Relaxed structures from a DFT study of gaseous MoF6; name: molybdenum hexafluoride

They can include metastable forms and fragments. An ion may have rearranged or come apart. Learned potentials proposed many of the starting structures.

The cation of MoF6 (6 F and 1 Mo atoms, charge +1, doublet), relaxed in ωB97X-D3(BJ):
7
pbc="F F F"
Mo 0.246 0.277 0.075
F -1.445 -1.625 -0.441
F 1.08 -0.897 -0.964
F 1.383 1.552 0.429
F -1.274 0.681 0.899
F 0.54 -0.86 1.412
F -0.531 0.874 -1.41

The anion of MoF6 (6 F and 1 Mo atoms, charge -1, doublet), relaxed in ωB97X-D3(BJ):
7
pbc="F F F"
Mo 0 0 0
F -0.689 0.469 1.709
F 1.754 0.437 0.587
F 0.689 -0.468 -1.709
F 0.231 -1.743 0.575
F -0.231 1.744 -0.574
F -1.754 -0.44 -0.588
